Relaxed structures from a DFT study of AlMe2Cl adsorbed on bare GaP(110)

They can include metastable forms and reference structures, such as a clean host or a free molecule. Learned potentials proposed many of the starting structures, and made any amorphous part.

A slab (1 Al, 2 C, 1 Cl, 30 Ga, 6 H and 30 P atoms), relaxed in r2SCAN+rVV10 with the first 24 atoms held:
70
Lattice="11.5331 0 0 0 10.8735 0 0 0 29" pbc="T T F"
P 1.923 1.507 5
P 5.767 1.509 5
P 9.61 1.507 5
P 1.922 6.945 5.001
P 5.767 6.945 5
P 9.611 6.945 5.001
Ga 0 0.376 5.609
Ga 3.845 0.375 5.609
Ga 7.688 0.375 5.609
Ga 0 5.812 5.609
Ga 3.845 5.813 5.609
Ga 7.689 5.813 5.609
Ga 1.923 2.694 7.054
Ga 5.767 2.695 7.055
Ga 9.611 2.694 7.054
P 0 4.058 7.123
P 3.844 4.06 7.124
P 7.689 4.06 7.124
Ga 1.922 8.131 7.055
Ga 5.767 8.131 7.055
Ga 9.611 8.131 7.055
P 0 9.496 7.125
P 3.844 9.496 7.125
P 7.689 9.496 7.125
Ga 3.833 0.005 9.041
Ga 7.699 0.003 9.043
Ga 11.529 -0.001 9.048
P 5.765 1.37 9.037
Ga 3.845 5.444 9.046
P 1.92 6.813 9.044
P 5.77 6.818 9.043
P 9.615 6.812 9.043
P 1.916 1.386 9.05
P 9.613 1.387 9.052
Ga -0.001 5.429 9.055
Ga 7.693 5.439 9.054
P 3.847 9.479 10.946
P 7.696 9.471 10.946
Ga 1.926 2.708 11.034
Ga 9.597 2.706 11.041
Ga 5.777 2.757 10.954
P 3.839 4.087 10.976
P 7.695 4.094 10.979
P 11.529 4.064 10.995
Ga 1.918 8.113 11.041
P 11.528 9.473 10.953
Ga 5.771 8.102 11.05
Ga 9.609 8.087 11.055
Ga 0.009 0.336 12.468
Ga 3.763 0.322 12.474
Ga 7.804 0.307 12.477
Ga 11.509 5.824 12.525
Ga 3.841 5.798 12.582
Ga 7.654 5.662 12.737
P 5.788 1.398 12.934
P 1.908 1.503 13.103
P 9.651 1.498 13.109
P 9.587 6.942 13.108
P 1.905 6.958 13.102
P 5.757 6.977 13.091
H 3.713 3.923 13.886
Cl 7.633 4.162 14.636
Al 5.795 2.829 14.927
C 4.206 3.997 14.868
H 4.479 5.034 15.087
H 3.432 3.706 15.584
H 7.191 1.187 16.316
C 6.239 1.707 16.454
H 5.473 0.944 16.627
H 6.322 2.295 17.372

A slab (1 Al, 2 C, 1 Cl, 30 Ga, 6 H and 30 P atoms), relaxed in r2SCAN+rVV10 with the first 24 atoms held:
70
Lattice="11.5331 0 0 0 10.8735 0 0 0 29" pbc="T T F"
P 1.923 1.507 5
P 5.767 1.509 5
P 9.61 1.507 5
P 1.922 6.945 5.001
P 5.767 6.945 5
P 9.611 6.945 5.001
Ga 0 0.376 5.609
Ga 3.845 0.375 5.609
Ga 7.688 0.375 5.609
Ga 0 5.812 5.609
Ga 3.845 5.813 5.609
Ga 7.689 5.813 5.609
Ga 1.923 2.694 7.054
Ga 5.767 2.695 7.055
Ga 9.611 2.694 7.054
P 0 4.058 7.123
P 3.844 4.06 7.124
P 7.689 4.06 7.124
Ga 1.922 8.131 7.055
Ga 5.767 8.131 7.055
Ga 9.611 8.131 7.055
P 0 9.496 7.125
P 3.844 9.496 7.125
P 7.689 9.496 7.125
Ga 0.001 0.007 9.046
P 1.926 1.382 9.043
P 5.771 1.376 9.043
P 9.609 1.377 9.044
Ga 3.855 5.439 9.043
Ga 7.685 5.436 9.048
Ga 11.522 5.441 9.04
P 1.921 6.807 9.037
Ga 3.849 0.002 9.054
P 5.769 6.823 9.052
P 9.605 6.822 9.05
Ga 7.688 10.867 9.056
P 0.004 4.043 10.946
P 3.852 4.034 10.946
Ga 1.927 2.666 11.05
Ga 9.607 2.676 11.041
P 7.684 4.036 10.953
Ga 5.753 8.143 11.041
Ga 9.616 8.145 11.034
Ga 1.933 8.194 10.954
P 3.851 9.531 10.979
P 7.685 9.5 10.996
P 11.528 9.524 10.976
Ga 5.766 2.651 11.055
Ga 7.666 0.387 12.525
Ga 3.961 5.744 12.477
Ga 7.699 5.773 12.468
Ga 11.453 5.758 12.473
Ga 11.531 0.362 12.582
Ga 3.811 0.226 12.736
P 1.945 6.834 12.934
P 1.914 1.541 13.091
P 5.744 1.506 13.108
P 9.594 1.522 13.102
P 5.808 6.934 13.11
P 9.597 6.939 13.103
H 11.407 9.357 13.886
Cl 3.792 9.6 14.636
Al 1.956 8.266 14.927
C 0.367 9.434 14.868
H 0.642 10.472 15.083
H 11.126 9.147 15.585
H 3.354 6.622 16.311
C 2.402 7.142 16.452
H 1.637 6.38 16.626
H 2.488 7.73 17.37

A slab (30 Ga and 30 P atoms), relaxed in r2SCAN+rVV10 with the first 24 atoms held:
60
Lattice="11.5331 0 0 0 10.8735 0 0 0 25" pbc="T T F"
P 1.923 1.507 5
P 5.767 1.509 5
P 9.61 1.507 5
P 1.922 6.945 5.001
P 5.767 6.945 5
P 9.611 6.945 5.001
Ga 0 0.376 5.609
Ga 3.845 0.375 5.609
Ga 7.688 0.375 5.609
Ga 0 5.812 5.609
Ga 3.845 5.813 5.609
Ga 7.689 5.813 5.609
Ga 1.923 2.694 7.054
Ga 5.767 2.695 7.055
Ga 9.611 2.694 7.054
P 0 4.058 7.123
P 3.844 4.06 7.124
P 7.689 4.06 7.124
Ga 1.922 8.131 7.055
Ga 5.767 8.131 7.055
Ga 9.611 8.131 7.055
P 0 9.496 7.125
P 3.844 9.496 7.125
P 7.689 9.496 7.125
Ga 0 0.002 9.047
Ga 3.845 0.003 9.047
Ga 7.689 0.002 9.047
P 1.923 1.382 9.046
P 5.767 1.382 9.045
P 9.611 1.382 9.046
Ga 0 5.439 9.046
Ga 3.844 5.44 9.047
Ga 7.689 5.44 9.047
P 1.922 6.819 9.047
P 5.767 6.819 9.046
P 9.611 6.819 9.046
Ga 1.923 2.696 11.036
Ga 5.767 2.695 11.034
Ga 9.612 2.695 11.035
P 0 4.06 10.968
P 3.845 4.06 10.969
P 7.689 4.059 10.968
Ga 1.923 8.133 11.038
Ga 5.766 8.133 11.037
Ga 9.612 8.133 11.037
P 0 9.497 10.97
P 3.845 9.497 10.969
P 7.689 9.497 10.969
Ga 0 0.376 12.488
Ga 3.844 0.377 12.487
Ga 7.689 0.376 12.487
Ga 0.001 5.812 12.487
Ga 3.846 5.813 12.487
Ga 7.69 5.811 12.486
P 1.923 1.511 13.093
P 5.767 1.511 13.092
P 9.611 1.511 13.093
P 1.923 6.945 13.093
P 5.768 6.946 13.093
P 9.611 6.946 13.093
